Relaxed point defects in Lu2C3N6 (C2/m)

Each is one defect in a periodic cell, named by the atoms that it adds and removes. Nearby atoms may have rearranged, and its site needn't be the most stable one. Unless it was free, the lattice is the bulk crystal's, which may come from another functional.

One interstitial He atom (C15HeLu10N30), relaxed in r2SCAN with the lattice free:
56
Lattice="-7.0096 -5.5371 -0.0035 0.5291 -7.3826 -5.1355 6.4803 -5.5371 5.1395" pbc="T T T"
C 0.514 -7.361 -5.109
C -4.122 -11.066 -4.626
N -1.774 -9.186 -4.394
N 0.563 -7.349 -3.888
N -3.989 -11.056 -3.393
Lu -1.591 -11.019 -2.897
Lu -1.589 -7.356 -2.898
He 0.255 -12.898 -2.541
Lu 2.092 -11.024 -2.182
Lu -4.927 -9.205 -2.191
Lu 2.095 -7.353 -2.185
N -2.462 -12.891 -1.689
N 4.482 -11.072 -1.689
N -2.525 -9.193 -1.695
N -2.487 -5.521 -1.68
N -0.07 -14.87 -1.185
N -0.064 -10.929 -1.178
N -0.051 -7.387 -1.21
N -0.058 -3.63 -1.202
N 2.192 -12.902 -0.7
N 2.291 -9.19 -0.689
N -4.75 -7.354 -0.693
N 2.239 -5.515 -0.698
C -2.342 -12.895 -0.454
C 4.624 -11.068 -0.456
C -2.4 -9.209 -0.461
C -2.332 -5.517 -0.449
C -0.021 -14.828 0.033
C -0.021 -10.977 0.041
C -0.01 -7.438 0.012
C -0.01 -3.585 0.02
C 2.302 -12.898 0.502
C 2.369 -9.205 0.514
C -4.655 -7.347 0.508
C 2.311 -5.52 0.507
N 4.719 -11.06 0.746
N -2.322 -9.225 0.742
N -2.27 -12.9 0.751
N -2.222 -5.512 0.753
N 0.032 -7.486 1.231
N 0.038 -3.543 1.238
N 0.027 -14.784 1.254
N 0.02 -11.027 1.262
N 2.456 -12.893 1.733
N 2.494 -9.221 1.748
N -4.514 -7.343 1.742
N 2.43 -5.523 1.741
Lu -2.127 -11.061 2.238
Lu 4.896 -9.209 2.244
Lu -2.124 -7.391 2.235
Lu 1.56 -7.395 2.95
Lu 1.558 -11.058 2.951
N 3.958 -7.359 3.445
N -0.595 -11.065 3.941
N 1.743 -9.228 4.447
C 4.091 -7.348 4.679
